Relaxed structures from a DFT study of Ru at the Σ5 (310)[001] symmetric tilt grain boundary in fcc Ir

They can include metastable forms and reference structures, such as a clean host or a free molecule. Learned potentials proposed many of the starting structures, and made any amorphous part.

A periodic cell (Ir175Ru), relaxed in r2SCAN with the first 24 atoms held:
176
Lattice="7.69 6.0794 0 -7.69 6.0794 0 0 0 27.5599" pbc="T T T"
Ir -0.961 2.527 0.591
Ir 2.884 2.526 0.591
Ir -0.961 8.606 0.591
Ir 2.884 8.606 0.591
Ir -6.729 6.672 1.089
Ir -2.884 6.672 1.089
Ir 0.961 6.672 1.089
Ir 4.806 6.672 1.089
Ir -4.806 4.866 1.811
Ir -0.961 4.866 1.811
Ir 2.884 4.866 1.811
Ir -0.961 10.945 1.811
Ir -0.961 1.826 25.749
Ir -4.806 7.905 25.749
Ir -0.961 7.905 25.749
Ir 2.884 7.905 25.749
Ir -2.884 3.633 26.471
Ir 0.961 3.632 26.471
Ir -2.884 9.712 26.471
Ir 0.961 9.712 26.471
Ir -4.806 5.566 26.968
Ir -0.961 5.566 26.968
Ir 2.884 5.566 26.968
Ir 6.729 5.566 26.968
Ir -2.883 3.017 2.315
Ir 0.962 3.017 2.315
Ir -2.883 9.097 2.315
Ir 0.962 9.097 2.315
Ir -0.961 1.223 2.915
Ir -4.806 7.302 2.914
Ir -0.961 7.302 2.914
Ir 2.884 7.302 2.914
Ir -6.731 5.449 3.54
Ir -2.886 5.449 3.541
Ir 0.96 5.449 3.541
Ir 4.805 5.449 3.54
Ir -0.963 3.637 4.188
Ir 2.882 3.637 4.187
Ir -0.963 9.716 4.188
Ir 2.881 9.717 4.187
Ir 0.962 1.825 4.758
Ir -2.885 7.904 4.757
Ir 0.961 7.904 4.757
Ir 4.803 7.904 4.758
Ir -4.808 6.071 5.36
Ir -0.962 6.074 5.359
Ir 2.884 6.072 5.36
Ir 6.728 6.076 5.354
Ir -2.886 4.257 5.978
Ir 0.96 4.258 5.979
Ir 4.806 4.257 5.981
Ir 0.958 10.336 5.981
Ir -0.963 2.415 6.606
Ir 2.879 2.415 6.602
Ir -0.963 8.496 6.607
Ir 2.885 8.494 6.601
Ir -6.732 6.697 7.178
Ir -2.886 6.701 7.177
Ir 0.959 6.701 7.177
Ir 4.805 6.697 7.178
Ir -4.81 4.859 7.804
Ir -0.963 4.855 7.801
Ir 2.884 4.859 7.804
Ir -0.963 10.929 7.812
Ir -2.888 3.042 8.422
Ir 0.959 3.042 8.422
Ir -2.881 9.124 8.426
Ir 0.952 9.124 8.426
Ir -0.964 1.208 9.025
Ir -4.805 7.293 9.024
Ir -0.964 7.3 9.027
Ir 2.877 7.293 9.024
Ir -6.74 5.47 9.594
Ir -2.886 5.481 9.592
Ir 0.96 5.481 9.592
Ir 4.814 5.47 9.594
Ir -0.964 3.666 10.241
Ir 2.884 3.666 10.239
Ir 2.879 9.746 10.239
Ru -0.963 9.747 10.256
Ir 0.957 1.812 10.866
Ir -2.879 7.902 10.86
Ir 0.949 7.902 10.86
Ir 4.803 7.891 10.866
Ir -4.815 6.098 11.464
Ir -0.966 6.102 11.462
Ir 2.883 6.098 11.465
Ir 6.724 6.089 11.459
Ir 4.809 4.25 11.964
Ir -2.891 4.252 11.967
Ir 0.958 4.252 11.967
Ir 0.949 10.329 11.964
Ir 2.881 2.441 12.688
Ir -0.965 2.454 12.695
Ir -0.965 8.53 12.68
Ir 2.88 8.52 12.688
Ir -6.734 6.59 13.187
Ir -2.888 6.592 13.185
Ir 0.959 6.592 13.185
Ir 4.805 6.589 13.187
Ir -2.885 3.547 14.369
Ir 0.961 3.546 14.369
Ir -2.884 9.625 14.368
Ir 0.96 9.625 14.369
Ir -4.809 5.478 14.864
Ir -0.964 5.481 14.864
Ir 2.881 5.479 14.864
Ir 6.726 5.48 14.867
Ir 0.957 1.208 15.589
Ir -2.888 7.287 15.588
Ir 0.957 7.287 15.588
Ir 4.803 7.287 15.589
Ir -0.964 3.057 16.093
Ir 2.881 3.057 16.093
Ir -0.964 9.136 16.093
Ir 2.88 9.136 16.093
Ir -2.888 4.852 16.691
Ir 0.958 4.851 16.691
Ir 4.803 4.851 16.691
Ir 0.958 10.931 16.691
Ir -4.809 6.704 17.317
Ir -0.964 6.704 17.317
Ir 2.881 6.704 17.317
Ir 6.726 6.704 17.318
Ir -2.884 2.437 17.966
Ir 0.961 2.437 17.966
Ir -2.884 8.516 17.965
Ir 0.961 8.516 17.965
Ir -4.808 4.25 18.533
Ir -0.964 4.25 18.533
Ir 2.881 4.25 18.533
Ir -0.964 10.329 18.534
Ir -6.732 6.081 19.137
Ir -2.887 6.081 19.137
Ir 0.958 6.081 19.137
Ir 4.803 6.081 19.137
Ir -0.962 1.817 19.756
Ir -4.807 7.896 19.756
Ir -0.962 7.896 19.756
Ir 2.883 7.896 19.756
Ir -2.885 3.659 20.383
Ir 0.959 3.659 20.383
Ir -2.886 9.738 20.383
Ir 0.959 9.738 20.383
Ir -4.807 5.454 20.954
Ir -0.962 5.454 20.954
Ir 2.883 5.454 20.954
Ir 6.728 5.454 20.954
Ir 0.959 1.217 21.581
Ir -2.885 7.296 21.581
Ir 0.96 7.296 21.581
Ir 4.804 7.296 21.581
Ir -0.961 3.032 22.2
Ir 2.884 3.032 22.2
Ir -0.961 9.111 22.2
Ir 2.884 9.111 22.2
Ir -2.884 4.863 22.804
Ir 0.961 4.863 22.804
Ir 4.806 4.863 22.803
Ir 0.961 10.942 22.803
Ir -4.808 6.676 23.372
Ir -0.963 6.676 23.372
Ir 2.882 6.676 23.371
Ir 6.727 6.676 23.371
Ir -2.884 2.408 24.019
Ir 0.961 2.408 24.019
Ir -2.884 8.488 24.019
Ir 0.961 8.488 24.019
Ir -4.805 4.261 24.645
Ir -0.96 4.261 24.645
Ir 2.884 4.261 24.645
Ir -0.96 10.341 24.645
Ir -6.728 6.056 25.244
Ir -2.883 6.056 25.244
Ir 0.962 6.056 25.244
Ir 4.807 6.056 25.244

A periodic cell (Ir175Ru), relaxed in r2SCAN with the first 24 atoms held:
176
Lattice="7.69 6.0794 0 -7.69 6.0794 0 0 0 27.5599" pbc="T T T"
Ir -0.961 2.527 0.591
Ir 2.884 2.526 0.591
Ir -0.961 8.606 0.591
Ir 2.884 8.606 0.591
Ir -6.729 6.672 1.089
Ir -2.884 6.672 1.089
Ir 0.961 6.672 1.089
Ir 4.806 6.672 1.089
Ir -4.806 4.866 1.811
Ir -0.961 4.866 1.811
Ir 2.884 4.866 1.811
Ir -0.961 10.945 1.811
Ir -0.961 1.826 25.749
Ir -4.806 7.905 25.749
Ir -0.961 7.905 25.749
Ir 2.884 7.905 25.749
Ir -2.884 3.633 26.471
Ir 0.961 3.632 26.471
Ir -2.884 9.712 26.471
Ir 0.961 9.712 26.471
Ir -4.806 5.566 26.968
Ir -0.961 5.566 26.968
Ir 2.884 5.566 26.968
Ir 6.729 5.566 26.968
Ir -2.883 3.017 2.315
Ir 0.962 3.018 2.314
Ir -2.883 9.097 2.315
Ir 0.962 9.097 2.315
Ir -0.961 1.223 2.914
Ir -4.806 7.302 2.914
Ir -0.961 7.302 2.914
Ir 2.884 7.302 2.914
Ir -6.73 5.449 3.54
Ir -2.885 5.449 3.541
Ir 0.959 5.449 3.541
Ir 4.804 5.45 3.542
Ir -0.963 3.637 4.188
Ir 2.882 3.636 4.188
Ir -0.964 9.716 4.188
Ir 2.881 9.716 4.188
Ir 0.961 1.824 4.756
Ir -2.885 7.904 4.757
Ir 0.96 7.904 4.756
Ir 4.805 7.904 4.757
Ir -4.807 6.072 5.36
Ir -0.962 6.072 5.359
Ir 2.882 6.072 5.359
Ir 6.728 6.072 5.359
Ir -2.886 4.257 5.979
Ir 0.96 4.256 5.979
Ir 4.804 4.258 5.976
Ir 0.959 10.335 5.979
Ir -0.963 2.415 6.605
Ir 2.882 2.415 6.606
Ir -0.963 8.495 6.606
Ir 2.882 8.495 6.605
Ir -6.734 6.697 7.173
Ir -2.886 6.699 7.178
Ir 0.962 6.698 7.172
Ir 4.804 6.697 7.176
Ir -4.808 4.858 7.804
Ir -0.964 4.858 7.804
Ir 2.882 4.856 7.804
Ir -0.963 10.935 7.804
Ir -2.887 3.04 8.422
Ir 0.959 3.042 8.422
Ir -2.887 9.115 8.429
Ir 0.957 9.122 8.423
Ir -0.963 1.208 9.025
Ir -4.801 7.293 9.03
Ir -0.972 7.293 9.031
Ir 2.88 7.288 9.025
Ir -6.726 5.48 9.592
Ir -2.886 5.488 9.596
Ir 0.955 5.48 9.592
Ir 4.804 5.474 9.593
Ir -0.963 3.665 10.241
Ir 2.89 3.655 10.243
Ir -0.972 9.734 10.243
Ir 2.88 9.745 10.241
Ir 0.959 1.812 10.865
Ru -2.887 7.889 10.873
Ir 0.956 7.891 10.865
Ir 4.803 7.892 10.867
Ir -4.802 6.109 11.458
Ir -0.975 6.108 11.458
Ir 2.879 6.095 11.464
Ir 6.725 6.095 11.464
Ir 0.962 4.247 11.968
Ir 4.801 4.241 11.961
Ir -2.889 4.253 11.967
Ir 0.95 10.327 11.969
Ir -0.964 2.442 12.69
Ir 2.889 2.433 12.68
Ir -0.973 8.513 12.68
Ir 2.879 8.521 12.69
Ir -6.729 6.587 13.186
Ir -2.887 6.592 13.182
Ir 0.955 6.586 13.186
Ir 4.803 6.587 13.188
Ir -2.885 3.549 14.369
Ir 0.957 3.55 14.37
Ir -2.885 9.627 14.365
Ir 0.964 9.629 14.37
Ir -4.808 5.483 14.865
Ir -0.965 5.483 14.865
Ir 2.88 5.481 14.866
Ir 6.727 5.481 14.866
Ir 0.957 1.21 15.588
Ir -2.888 7.289 15.587
Ir 0.958 7.29 15.588
Ir 4.802 7.289 15.589
Ir -0.965 3.059 16.094
Ir 2.88 3.059 16.091
Ir -0.963 9.138 16.091
Ir 2.882 9.138 16.094
Ir -2.887 4.853 16.692
Ir 0.958 4.854 16.693
Ir 4.803 4.852 16.691
Ir 0.958 10.934 16.693
Ir -4.809 6.706 17.317
Ir -0.964 6.706 17.317
Ir 2.881 6.706 17.317
Ir 6.726 6.706 17.317
Ir -2.884 2.439 17.966
Ir 0.961 2.439 17.965
Ir -2.884 8.519 17.965
Ir 0.961 8.518 17.965
Ir -4.808 4.251 18.534
Ir -0.963 4.252 18.534
Ir 2.881 4.251 18.533
Ir -0.963 10.331 18.533
Ir -6.731 6.082 19.137
Ir -2.886 6.082 19.137
Ir 0.958 6.082 19.137
Ir 4.803 6.082 19.137
Ir -0.962 1.818 19.756
Ir -4.807 7.897 19.756
Ir -0.962 7.897 19.756
Ir 2.883 7.897 19.756
Ir -2.885 3.66 20.383
Ir 0.96 3.66 20.383
Ir -2.885 9.739 20.383
Ir 0.96 9.739 20.383
Ir -4.807 5.455 20.954
Ir -0.962 5.455 20.954
Ir 2.883 5.455 20.954
Ir 6.728 5.455 20.954
Ir 0.96 1.218 21.581
Ir -2.885 7.297 21.581
Ir 0.959 7.297 21.581
Ir 4.805 7.297 21.581
Ir -0.961 3.033 22.2
Ir 2.884 3.033 22.2
Ir -0.961 9.112 22.2
Ir 2.884 9.112 22.2
Ir -2.884 4.864 22.804
Ir 0.961 4.864 22.803
Ir 4.806 4.863 22.803
Ir 0.961 10.943 22.803
Ir -4.808 6.676 23.372
Ir -0.963 6.676 23.372
Ir 2.882 6.676 23.371
Ir 6.727 6.676 23.371
Ir -2.884 2.409 24.019
Ir 0.961 2.409 24.02
Ir -2.884 8.488 24.019
Ir 0.961 8.488 24.02
Ir -4.805 4.261 24.645
Ir -0.96 4.261 24.645
Ir 2.884 4.262 24.645
Ir -0.96 10.341 24.645
Ir -6.728 6.056 25.244
Ir -2.883 6.056 25.244
Ir 0.962 6.056 25.244
Ir 4.807 6.056 25.244

A periodic cell (Ir175Ru), relaxed in r2SCAN with the first 24 atoms held:
176
Lattice="7.69 6.0794 0 -7.69 6.0794 0 0 0 27.5599" pbc="T T T"
Ir -0.961 2.527 0.591
Ir 2.884 2.526 0.591
Ir -0.961 8.606 0.591
Ir 2.884 8.606 0.591
Ir -6.729 6.672 1.089
Ir -2.884 6.672 1.089
Ir 0.961 6.672 1.089
Ir 4.806 6.672 1.089
Ir -4.806 4.866 1.811
Ir -0.961 4.866 1.811
Ir 2.884 4.866 1.811
Ir -0.961 10.945 1.811
Ir -0.961 1.826 25.749
Ir -4.806 7.905 25.749
Ir -0.961 7.905 25.749
Ir 2.884 7.905 25.749
Ir -2.884 3.633 26.471
Ir 0.961 3.632 26.471
Ir -2.884 9.712 26.471
Ir 0.961 9.712 26.471
Ir -4.806 5.566 26.968
Ir -0.961 5.566 26.968
Ir 2.884 5.566 26.968
Ir 6.729 5.566 26.968
Ir -2.883 3.018 2.316
Ir 0.962 3.018 2.315
Ir -2.883 9.097 2.314
Ir 0.963 9.097 2.315
Ir -0.961 1.224 2.914
Ir -4.806 7.303 2.914
Ir -0.961 7.303 2.915
Ir 2.883 7.303 2.914
Ir -6.73 5.45 3.541
Ir -2.885 5.45 3.541
Ir 0.959 5.45 3.541
Ir 4.804 5.45 3.541
Ir -0.963 3.638 4.188
Ir 2.882 3.638 4.189
Ir -0.963 9.719 4.187
Ir 2.882 9.717 4.188
Ir 0.961 1.826 4.756
Ir -2.884 7.905 4.758
Ir 0.959 7.905 4.758
Ir 4.805 7.905 4.756
Ir -4.806 6.074 5.359
Ir -0.962 6.074 5.36
Ir 2.881 6.074 5.359
Ir 6.728 6.074 5.359
Ir -2.885 4.259 5.979
Ir 0.959 4.259 5.979
Ir 4.804 4.258 5.98
Ir 0.96 10.338 5.98
Ir -0.963 2.417 6.606
Ir 2.883 2.416 6.606
Ir -0.963 8.499 6.602
Ir 2.881 8.496 6.606
Ir -6.73 6.701 7.176
Ir -2.883 6.702 7.179
Ir 0.957 6.701 7.18
Ir 4.803 6.701 7.175
Ir -4.809 4.859 7.802
Ir -0.963 4.86 7.806
Ir 2.883 4.859 7.802
Ir -0.963 10.939 7.804
Ir -2.887 3.046 8.422
Ir 0.958 3.046 8.422
Ir -2.886 9.123 8.424
Ir 0.957 9.123 8.424
Ir -0.964 1.208 9.021
Ir -4.808 7.294 9.026
Ir -0.964 7.282 9.049
Ir 2.88 7.294 9.026
Ir -6.729 5.48 9.593
Ir -2.879 5.483 9.599
Ir 0.953 5.483 9.599
Ir 4.803 5.48 9.594
Ir -0.964 3.674 10.244
Ir 2.876 3.672 10.24
Ir -0.964 9.747 10.242
Ir 2.887 9.751 10.24
Ir 0.957 1.819 10.865
Ir -2.88 7.889 10.87
Ir 0.949 7.889 10.87
Ir 4.803 7.898 10.865
Ir -4.808 6.101 11.467
Ru -0.966 6.116 11.475
Ir 2.876 6.101 11.466
Ir 6.724 6.102 11.464
Ir -2.881 4.26 11.968
Ir 0.948 4.26 11.968
Ir 4.798 4.254 11.969
Ir 0.959 10.333 11.968
Ir 2.883 2.443 12.69
Ir -0.965 2.452 12.688
Ir -0.965 8.521 12.688
Ir 2.877 8.523 12.69
Ir -6.732 6.593 13.187
Ir -2.886 6.598 13.183
Ir 0.956 6.597 13.183
Ir 4.802 6.593 13.187
Ir -2.886 3.543 14.368
Ir 0.961 3.543 14.368
Ir -2.886 9.623 14.369
Ir 0.962 9.623 14.369
Ir -0.964 5.479 14.845
Ir -4.807 5.476 14.864
Ir 2.88 5.476 14.864
Ir 6.726 5.476 14.863
Ir 0.958 1.206 15.59
Ir -2.886 7.284 15.588
Ir 0.956 7.284 15.588
Ir 4.802 7.285 15.59
Ir -0.964 3.055 16.092
Ir 2.88 3.054 16.093
Ir -0.964 9.134 16.093
Ir 2.881 9.133 16.093
Ir -2.885 4.849 16.689
Ir 0.956 4.85 16.689
Ir 4.802 4.849 16.691
Ir 0.958 10.929 16.691
Ir -4.808 6.702 17.317
Ir -0.964 6.702 17.316
Ir 2.88 6.702 17.317
Ir 6.726 6.703 17.317
Ir -2.884 2.435 17.965
Ir 0.96 2.435 17.965
Ir -2.884 8.515 17.965
Ir 0.961 8.514 17.965
Ir -4.808 4.248 18.533
Ir -0.964 4.248 18.532
Ir 2.881 4.248 18.533
Ir -0.963 10.328 18.532
Ir -6.731 6.079 19.137
Ir -2.886 6.079 19.136
Ir 0.958 6.079 19.136
Ir 4.803 6.079 19.137
Ir -0.962 1.815 19.756
Ir -4.807 7.894 19.755
Ir -0.962 7.894 19.755
Ir 2.883 7.894 19.755
Ir -2.886 3.657 20.383
Ir 0.959 3.657 20.383
Ir -2.886 9.737 20.382
Ir 0.96 9.737 20.382
Ir -4.807 5.453 20.954
Ir -0.962 5.453 20.954
Ir 2.883 5.453 20.954
Ir 6.728 5.453 20.954
Ir 0.96 1.216 21.581
Ir -2.885 7.295 21.581
Ir 0.96 7.295 21.581
Ir 4.805 7.295 21.581
Ir -0.961 3.031 22.2
Ir 2.884 3.031 22.2
Ir -0.961 9.11 22.199
Ir 2.884 9.111 22.2
Ir -2.884 4.862 22.803
Ir 0.961 4.862 22.803
Ir 4.806 4.862 22.803
Ir 0.961 10.941 22.803
Ir -4.808 6.675 23.371
Ir -0.963 6.675 23.371
Ir 2.882 6.675 23.371
Ir 6.727 6.675 23.371
Ir -2.884 2.408 24.019
Ir 0.961 2.408 24.019
Ir -2.884 8.487 24.019
Ir 0.961 8.487 24.019
Ir -4.805 4.261 24.645
Ir -0.96 4.261 24.645
Ir 2.885 4.261 24.645
Ir -0.96 10.34 24.645
Ir -6.728 6.055 25.244
Ir -2.883 6.055 25.244
Ir 0.962 6.055 25.244
Ir 4.807 6.055 25.244

A periodic cell (Ir175Ru), relaxed in r2SCAN with the first 24 atoms held:
176
Lattice="7.69 6.0794 0 -7.69 6.0794 0 0 0 27.5599" pbc="T T T"
Ir -0.961 2.527 0.591
Ir 2.884 2.526 0.591
Ir -0.961 8.606 0.591
Ir 2.884 8.606 0.591
Ir -6.729 6.672 1.089
Ir -2.884 6.672 1.089
Ir 0.961 6.672 1.089
Ir 4.806 6.672 1.089
Ir -4.806 4.866 1.811
Ir -0.961 4.866 1.811
Ir 2.884 4.866 1.811
Ir -0.961 10.945 1.811
Ir -0.961 1.826 25.749
Ir -4.806 7.905 25.749
Ir -0.961 7.905 25.749
Ir 2.884 7.905 25.749
Ir -2.884 3.633 26.471
Ir 0.961 3.632 26.471
Ir -2.884 9.712 26.471
Ir 0.961 9.712 26.471
Ir -4.806 5.566 26.968
Ir -0.961 5.566 26.968
Ir 2.884 5.566 26.968
Ir 6.729 5.566 26.968
Ir -2.883 3.017 2.317
Ir 0.962 3.018 2.316
Ir -2.883 9.097 2.316
Ir 0.962 9.097 2.316
Ir -0.961 1.223 2.915
Ir -4.807 7.302 2.914
Ir -0.961 7.302 2.914
Ir 2.884 7.302 2.915
Ir -6.731 5.45 3.541
Ir 0.96 5.45 3.541
Ir 4.805 5.45 3.541
Ir -2.886 5.45 3.541
Ir -0.963 3.637 4.188
Ir 2.882 3.637 4.188
Ir -0.964 9.717 4.188
Ir 2.882 9.717 4.188
Ir 0.96 1.825 4.757
Ir -2.885 7.904 4.757
Ir 0.96 7.904 4.757
Ir 4.805 7.905 4.761
Ir -4.808 6.073 5.359
Ir -0.962 6.073 5.359
Ir 2.883 6.072 5.36
Ir 6.728 6.073 5.36
Ir -2.886 4.259 5.979
Ir 0.961 4.258 5.979
Ir 4.804 4.257 5.98
Ir 0.958 10.337 5.979
Ir -0.964 2.416 6.605
Ir 2.882 2.417 6.607
Ir -0.963 8.496 6.607
Ir 2.883 8.495 6.605
Ir -6.732 6.7 7.178
Ir -2.886 6.702 7.177
Ir 0.96 6.7 7.178
Ir 4.804 6.7 7.177
Ir -4.81 4.859 7.804
Ir -0.962 4.86 7.804
Ir 2.883 4.858 7.807
Ir -0.964 10.937 7.807
Ir -2.887 3.043 8.424
Ir 0.955 3.042 8.418
Ir -2.887 9.123 8.425
Ir 0.961 9.122 8.418
Ir -0.963 1.211 9.028
Ir -4.81 7.293 9.026
Ir -0.964 7.293 9.026
Ir 2.88 7.29 9.028
Ir -6.733 5.478 9.595
Ir -2.886 5.476 9.591
Ir 0.962 5.478 9.595
Ir 4.804 5.476 9.603
Ir -0.961 3.666 10.241
Ir 2.879 9.746 10.241
Ir 2.898 3.671 10.26
Ir -0.981 9.751 10.26
Ir 0.964 1.819 10.865
Ir -2.888 7.899 10.871
Ir 0.951 7.899 10.865
Ir 4.802 7.892 10.868
Ir -4.812 6.1 11.465
Ir -0.964 6.099 11.465
Ir 2.886 6.096 11.469
Ir 6.717 6.096 11.469
Ru 4.802 4.247 11.966
Ir -2.889 4.251 11.967
Ir 0.96 4.252 11.971
Ir 0.952 10.332 11.971
Ir -0.964 2.443 12.69
Ir 2.889 2.446 12.69
Ir -0.974 8.526 12.69
Ir 2.879 8.522 12.69
Ir -6.736 6.591 13.188
Ir -2.887 6.59 13.186
Ir 0.961 6.591 13.188
Ir 4.803 6.587 13.185
Ir -2.885 3.549 14.369
Ir 0.96 3.544 14.37
Ir -2.885 9.633 14.357
Ir 0.96 9.623 14.37
Ir -4.81 5.48 14.864
Ir -0.963 5.48 14.864
Ir 2.883 5.477 14.857
Ir 6.724 5.477 14.857
Ir 0.957 1.207 15.589
Ir -2.888 7.291 15.586
Ir 0.958 7.286 15.589
Ir 4.802 7.287 15.588
Ir -0.964 3.057 16.093
Ir 2.882 3.056 16.09
Ir -0.966 9.136 16.09
Ir 2.881 9.136 16.093
Ir -2.887 4.852 16.692
Ir 0.959 4.852 16.69
Ir 4.803 4.852 16.688
Ir 0.956 10.931 16.69
Ir -4.808 6.705 17.316
Ir -0.965 6.705 17.316
Ir 2.881 6.704 17.316
Ir 6.726 6.704 17.316
Ir -2.884 2.437 17.964
Ir 0.961 2.437 17.965
Ir -2.884 8.517 17.964
Ir 0.96 8.517 17.965
Ir 2.882 4.25 18.531
Ir -4.809 4.25 18.532
Ir -0.963 4.25 18.532
Ir -0.964 10.329 18.531
Ir -6.731 6.081 19.136
Ir -2.887 6.081 19.136
Ir 0.958 6.081 19.136
Ir 4.803 6.081 19.136
Ir -0.962 1.816 19.754
Ir -4.807 7.896 19.755
Ir -0.962 7.896 19.755
Ir 2.882 7.896 19.754
Ir -2.886 3.659 20.382
Ir 0.959 3.659 20.382
Ir -2.886 9.738 20.382
Ir 0.959 9.738 20.382
Ir -4.807 5.454 20.953
Ir -0.962 5.454 20.953
Ir 2.883 5.454 20.953
Ir 6.728 5.454 20.953
Ir 0.96 1.217 21.58
Ir -2.886 7.296 21.581
Ir 0.959 7.296 21.58
Ir 4.804 7.296 21.58
Ir -0.961 3.032 22.199
Ir 2.884 3.032 22.2
Ir -0.961 9.112 22.2
Ir 2.884 9.111 22.199
Ir -2.884 4.863 22.803
Ir 0.961 4.863 22.803
Ir 4.806 4.863 22.803
Ir 0.961 10.942 22.803
Ir -4.808 6.676 23.371
Ir -0.963 6.676 23.371
Ir 2.882 6.676 23.371
Ir 6.727 6.676 23.371
Ir -2.884 2.408 24.018
Ir 0.961 2.408 24.019
Ir -2.884 8.488 24.019
Ir 0.961 8.488 24.019
Ir -4.805 4.261 24.644
Ir -0.961 4.261 24.644
Ir 2.884 4.261 24.645
Ir -0.96 10.341 24.645
Ir -6.728 6.056 25.244
Ir -2.883 6.056 25.244
Ir 0.962 6.056 25.244
Ir 4.807 6.056 25.243

A periodic cell (Ir175Ru), relaxed in r2SCAN with the first 24 atoms held:
176
Lattice="7.69 6.0794 0 -7.69 6.0794 0 0 0 27.5599" pbc="T T T"
Ir -0.961 2.527 0.591
Ir 2.884 2.526 0.591
Ir -0.961 8.606 0.591
Ir 2.884 8.606 0.591
Ir -6.729 6.672 1.089
Ir -2.884 6.672 1.089
Ir 0.961 6.672 1.089
Ir 4.806 6.672 1.089
Ir -4.806 4.866 1.811
Ir -0.961 4.866 1.811
Ir 2.884 4.866 1.811
Ir -0.961 10.945 1.811
Ir -0.961 1.826 25.749
Ir -4.806 7.905 25.749
Ir -0.961 7.905 25.749
Ir 2.884 7.905 25.749
Ir -2.884 3.633 26.471
Ir 0.961 3.632 26.471
Ir -2.884 9.712 26.471
Ir 0.961 9.712 26.471
Ir -4.806 5.566 26.968
Ir -0.961 5.566 26.968
Ir 2.884 5.566 26.968
Ir 6.729 5.566 26.968
Ir -2.883 3.017 2.315
Ir 0.962 3.017 2.315
Ir -2.883 9.096 2.315
Ir 0.962 9.096 2.315
Ir -0.961 1.221 2.916
Ir -4.806 7.302 2.914
Ir -0.961 7.302 2.914
Ir 2.883 7.302 2.914
Ir -6.73 5.448 3.54
Ir -2.885 5.448 3.541
Ir 0.96 5.448 3.541
Ir 4.804 5.448 3.54
Ir -0.963 3.636 4.188
Ir 2.881 3.636 4.187
Ir -0.963 9.716 4.188
Ir 2.882 9.716 4.187
Ir 0.961 1.824 4.756
Ir -2.884 7.903 4.757
Ir 0.96 7.903 4.757
Ir 4.804 7.903 4.756
Ir -4.807 6.072 5.36
Ir -0.962 6.071 5.359
Ir 2.882 6.071 5.36
Ir 6.728 6.073 5.357
Ir -2.886 4.256 5.979
Ir 0.959 4.256 5.979
Ir 4.804 4.255 5.98
Ir 0.959 10.335 5.98
Ir -0.963 2.414 6.605
Ir 2.883 2.414 6.605
Ir -0.963 8.494 6.606
Ir 2.881 8.494 6.604
Ir -6.731 6.697 7.176
Ir -2.885 6.698 7.177
Ir 0.958 6.698 7.177
Ir 4.804 6.697 7.176
Ir -4.808 4.855 7.804
Ir -0.963 4.856 7.804
Ir 2.882 4.856 7.804
Ir -0.963 10.938 7.799
Ir -2.887 3.041 8.422
Ir 0.958 3.041 8.422
Ir -2.886 9.12 8.425
Ir 0.957 9.119 8.425
Ir -0.964 1.205 9.024
Ir -4.813 7.288 9.022
Ir -0.964 7.289 9.026
Ir 2.884 7.288 9.022
Ir -6.734 5.472 9.593
Ir -2.884 5.478 9.594
Ir 0.957 5.478 9.594
Ir 4.807 5.473 9.593
Ir -0.964 3.655 10.237
Ir 2.881 3.663 10.241
Ir 2.881 9.743 10.241
Ir -0.964 9.728 10.266
Ir 0.958 1.81 10.866
Ir -2.882 7.893 10.876
Ir 0.952 7.893 10.876
Ir 4.802 7.889 10.866
Ir -4.809 6.1 11.46
Ir -0.966 6.115 11.481
Ir 2.877 6.099 11.46
Ir 6.724 6.093 11.469
Ir -2.886 4.249 11.966
Ir 0.953 4.249 11.966
Ir 4.803 4.246 11.97
Ir 0.954 10.325 11.971
Ir -0.965 2.44 12.69
Ir 2.881 2.442 12.693
Ru -0.965 8.51 12.679
Ir 2.879 8.522 12.694
Ir -6.73 6.587 13.188
Ir -2.893 6.585 13.187
Ir 0.964 6.585 13.187
Ir 4.8 6.586 13.188
Ir -2.884 3.551 14.37
Ir 0.96 3.55 14.369
Ir -2.894 9.632 14.37
Ir 0.97 9.631 14.37
Ir -4.809 5.483 14.871
Ir -0.964 5.487 14.861
Ir 2.881 5.483 14.871
Ir 6.726 5.474 14.861
Ir 0.957 1.211 15.589
Ir -2.887 7.293 15.586
Ir 0.957 7.293 15.586
Ir 4.803 7.291 15.589
Ir -0.964 3.061 16.093
Ir 2.877 3.059 16.097
Ir -0.964 9.139 16.081
Ir 2.884 9.139 16.097
Ir -2.886 4.856 16.693
Ir 0.957 4.856 16.693
Ir 4.803 4.855 16.692
Ir 0.958 10.934 16.692
Ir -4.808 6.707 17.318
Ir -0.964 6.709 17.317
Ir 2.881 6.707 17.318
Ir 6.726 6.707 17.317
Ir -2.883 2.44 17.966
Ir 0.96 2.44 17.966
Ir -2.884 8.52 17.965
Ir 0.96 8.52 17.965
Ir -4.808 4.253 18.534
Ir -0.963 4.253 18.534
Ir 2.881 4.253 18.534
Ir -0.963 10.332 18.532
Ir -6.732 6.083 19.138
Ir -2.886 6.084 19.137
Ir 0.958 6.084 19.137
Ir 4.804 6.083 19.138
Ir -0.962 1.819 19.756
Ir -4.807 7.899 19.756
Ir -0.962 7.899 19.755
Ir 2.883 7.899 19.756
Ir -2.886 3.661 20.384
Ir 0.96 3.661 20.384
Ir -2.886 9.741 20.383
Ir 0.96 9.741 20.383
Ir -4.807 5.456 20.954
Ir -0.962 5.456 20.954
Ir 2.883 5.456 20.954
Ir 6.728 5.456 20.955
Ir 0.96 1.219 21.581
Ir -2.885 7.298 21.581
Ir 0.959 7.298 21.581
Ir 4.804 7.298 21.581
Ir -0.961 3.033 22.2
Ir 2.884 3.034 22.201
Ir -0.961 9.113 22.2
Ir 2.884 9.113 22.201
Ir -2.884 4.864 22.804
Ir 0.961 4.864 22.804
Ir 4.806 4.864 22.803
Ir 0.961 10.944 22.803
Ir -4.808 6.677 23.372
Ir -0.963 6.677 23.372
Ir 2.882 6.677 23.372
Ir 6.727 6.677 23.371
Ir -2.884 2.409 24.02
Ir 0.961 2.409 24.02
Ir -2.884 8.489 24.02
Ir 0.961 8.489 24.02
Ir -4.805 4.262 24.645
Ir -0.96 4.262 24.645
Ir 2.885 4.262 24.645
Ir -0.96 10.341 24.645
Ir -6.728 6.056 25.244
Ir -2.883 6.056 25.244
Ir 0.962 6.056 25.244
Ir 4.807 6.056 25.244
